Relaxed structures: KTa0.25Nb0.75O3/Ba0.5Ca0.5Zr0.25Hf0.75O3 on SrZr0.75Sn0.25O3(001)

Each layer is strained to the substrate's lattice, and an alloy is one ordered cell. In a superlattice, the layers' middles were held while the interfaces relaxed.

Bulk KTa0.25Nb0.75O3, strained in its (001) plane, started from a⁻a⁻c⁻ tilts (KTa0.25Nb0.75O3), relaxed in r2SCAN:
{"group": "P4/mmm", "cell": {"a": 5.79, "c": 7.92}, "sites": [["K", "4i", 0, 0.5, 0.2504], ["Nb", "1b", 0, 0, 0.5], ["Nb", "1c", 0.5, 0.5, 0], ["Nb", "1d", 0.5, 0.5, 0.5], ["O", "2g", 0, 0, 0.2502], ["O", "2h", 0.5, 0.5, 0.2496], ["O", "4j", 0.2493, 0.2493, 0], ["O", "4k", 0.2502, 0.2502, 0.5], ["Ta", "1a", 0, 0, 0]]}

A superlattice of the two layers (5 Ba, 6 Ca, 8 Hf, 13 K, 10 Nb, 72 O, 3 Ta and 3 Zr atoms), relaxed in r2SCAN:
120
Lattice="5.79 0 0 0 5.79 0 -0.0087 0.0129 48.3825" pbc="T T T"
Nb 2.881 2.836 0.009
Zr 0.006 5.743 0.026
O 1.434 4.26 0.147
O 4.35 1.554 0.165
O 4.318 4.29 0.28
Ca 0.089 2.769 2.005
O 2.605 2.754 2.048
Ba 2.914 5.753 2.044
O 0.153 0.333 2.078
O 4.614 4.071 3.728
O 4.143 1.236 4.122
Hf 2.911 2.9 4.119
O 1.659 4.539 4.116
Hf 5.783 5.772 4.12
O 1.212 1.686 4.463
Ca 5.705 2.979 6.143
Ba 2.83 0.064 6.173
O 3.274 3.086 6.171
O 5.601 5.402 6.166
O 1.198 1.712 7.832
Zr 5.787 0.005 8.234
O 4.127 1.249 8.231
Hf 2.892 2.9 8.234
O 1.657 4.55 8.238
O 4.586 4.087 8.637
O 0.185 0.393 10.302
O 2.513 2.709 10.294
Ca 0.084 2.816 10.307
Ba 2.95 5.738 10.297
O 4.572 4.115 11.96
O 1.627 4.533 12.347
Hf 5.785 0.007 12.351
O 4.154 1.271 12.356
Hf 2.89 2.902 12.351
O 1.209 1.689 12.742
Ba 2.83 0.066 14.405
Ca 5.696 2.988 14.395
O 3.267 3.095 14.409
O 5.595 5.411 14.4
O 1.198 1.717 16.07
Zr 5.781 0.019 16.479
O 4.114 1.253 16.458
Hf 2.888 2.91 16.476
O 1.656 4.566 16.493
O 4.579 4.099 16.902
O 2.525 2.714 18.548
O 0.141 0.416 18.559
Ca 0.068 2.852 18.634
Ba 2.951 5.754 18.567
O 4.544 4.138 20.351
O 1.574 4.554 20.53
Hf 5.772 0.062 20.608
O 4.138 1.334 20.646
Hf 2.81 2.91 20.598
O 1.109 1.786 20.942
Ca 5.511 3.032 22.479
K 2.8 0.037 22.632
O 3.126 3.059 22.7
O 5.728 5.51 22.681
O 1.454 1.496 24.478
O 4.425 1.47 24.519
Nb 2.707 2.918 24.596
O 1.432 4.302 24.614
Ta 5.611 5.788 24.606
O 4.349 4.392 24.727
K 2.79 0.013 26.597
O 0.071 0.051 26.595
O 2.915 2.846 26.581
K 5.68 2.896 26.601
O 4.372 4.386 28.55
Nb 5.589 0.012 28.57
O 4.369 1.423 28.58
O 1.476 1.487 28.598
Nb 2.693 2.897 28.57
O 1.48 4.313 28.563
O 2.918 2.911 30.56
K 5.732 2.908 30.579
O 0.016 5.793 30.557
K 2.839 5.797 30.58
Ta 5.781 0.013 32.543
O 1.435 1.457 32.543
O 4.338 1.457 32.543
Nb 2.886 2.908 32.543
O 1.435 4.359 32.543
O 4.338 4.359 32.543
K 2.886 0.013 34.527
O 5.781 0.013 34.525
O 2.886 2.908 34.52
K 5.781 2.908 34.527
Nb 5.781 0.013 36.503
O 1.44 1.462 36.503
O 4.333 1.462 36.503
Nb 2.886 2.908 36.503
O 1.44 4.354 36.503
O 4.333 4.354 36.503
K 2.886 0.013 38.48
O 5.781 0.013 38.481
O 2.886 2.908 38.486
K 5.781 2.908 38.48
O 1.465 1.489 40.454
O 4.302 1.49 40.46
Nb 2.883 2.729 40.462
O 1.406 4.386 40.466
O 4.363 4.387 40.472
Ta 5.78 5.632 40.471
O -0.003 0.088 42.428
K 5.78 2.81 42.435
O 2.871 2.941 42.444
K 2.879 5.701 42.432
O 4.287 1.496 44.413
Nb 2.886 2.72 44.408
O 1.405 4.384 44.417
O 4.357 4.376 44.376
Nb 5.77 5.597 44.417
O 1.475 1.502 44.45
O 5.715 0.036 46.343
K 5.778 2.833 46.401
O 2.932 2.991 46.428
K 2.879 5.733 46.38
O 1.529 1.457 48.316
